Relaxed structures: Im-3m Li(110) on P63/mmc Tl(0001)

6 cells of Li(110) on 5 of Tl(0001), with [1-1-1] along [1-100]; the film is strained by +2.8% and +0.7% in the plane and −1.5% along its normal. The learned potential PET-MAD placed the film on the substrate, for up to three pairs of terminations. DFT then relaxed up to 6 Å on each side of the interface, with the rest of the substrate held and the rest of the film rigid, and the same atoms of each slab alone.

The interface (Li30Tl25), relaxed in r2SCAN+rVV10:
55
Lattice="0 6.0602 0 -8.7471 -3.0301 0 0 0 36" pbc="T T F"
Tl -6.999 -2.022 6.573
Tl -5.25 1.008 6.573
Tl -1.751 1.008 6.573
Tl -3.5 4.038 6.573
Tl -0.001 4.038 6.573
Tl -5.249 -1.014 9.383
Tl -6.999 2.016 9.383
Tl -3.5 2.016 9.383
Tl -0.001 2.016 9.383
Tl -1.75 5.046 9.383
Tl -6.998 -2.02 12.143
Tl -5.248 1.01 12.143
Tl -1.749 1.01 12.143
Tl -3.499 4.04 12.143
Tl 0 4.04 12.143
Tl -5.322 -0.926 14.895
Tl -6.995 2.102 14.905
Tl -3.507 2.139 14.934
Tl -0.029 2.097 14.93
Tl -1.761 5.178 14.942
Tl -7.273 -2.015 17.637
Tl -5.308 1.159 17.571
Tl -0.065 4.132 17.553
Tl -3.674 4.342 17.586
Tl -1.905 1.336 17.699
Li -5.947 -1.085 19.863
Li -3.552 0.443 19.907
Li -6.612 1.994 19.87
Li -0.227 2.461 19.899
Li -0.784 5.605 19.857
Li -3.206 3.311 20.072
Li -7.706 -2.417 22.294
Li -1.89 1.459 22.341
Li -4.723 -0.588 22.447
Li -7.647 0.585 22.354
Li -4.847 2.443 22.372
Li -1.822 4.491 22.413
Li -6.239 -1.515 24.827
Li -3.323 0.505 24.827
Li -6.239 1.515 24.827
Li -0.407 2.525 24.827
Li -3.323 3.535 24.827
Li -0.407 5.555 24.827
Li -7.691 -2.532 27.217
Li -4.775 -0.512 27.217
Li -7.691 0.498 27.217
Li -1.859 1.508 27.217
Li -4.775 2.518 27.217
Li -1.859 4.538 27.217
Li -6.239 -1.516 29.556
Li -3.323 0.504 29.556
Li -6.239 1.514 29.556
Li -0.407 2.524 29.556
Li -3.323 3.534 29.556
Li -0.407 5.554 29.556

The strained slab of Im-3m Li(110) alone (Li30), relaxed in r2SCAN+rVV10:
30
Lattice="0 6.0602 0 -8.7471 -3.0301 0 0 0 23.04" pbc="T T F"
Li -6.24 -1.493 6.794
Li -3.325 0.527 6.794
Li -6.24 1.537 6.794
Li -0.409 2.547 6.794
Li -3.325 3.557 6.794
Li -0.409 5.577 6.794
Li -7.693 -2.507 9.132
Li -4.777 -0.487 9.132
Li -7.693 0.523 9.132
Li -1.862 1.533 9.132
Li -4.777 2.543 9.132
Li -1.862 4.563 9.132
Li -6.239 -1.493 11.517
Li -3.324 0.527 11.517
Li -6.239 1.537 11.517
Li -0.408 2.547 11.517
Li -3.324 3.557 11.517
Li -0.408 5.577 11.517
Li -7.691 -2.51 13.907
Li -4.776 -0.49 13.907
Li -7.691 0.52 13.907
Li -1.86 1.53 13.907
Li -4.776 2.54 13.907
Li -1.86 4.56 13.907
Li -6.24 -1.494 16.246
Li -3.324 0.526 16.246
Li -6.24 1.536 16.246
Li -0.408 2.546 16.246
Li -3.324 3.556 16.246
Li -0.408 5.576 16.246
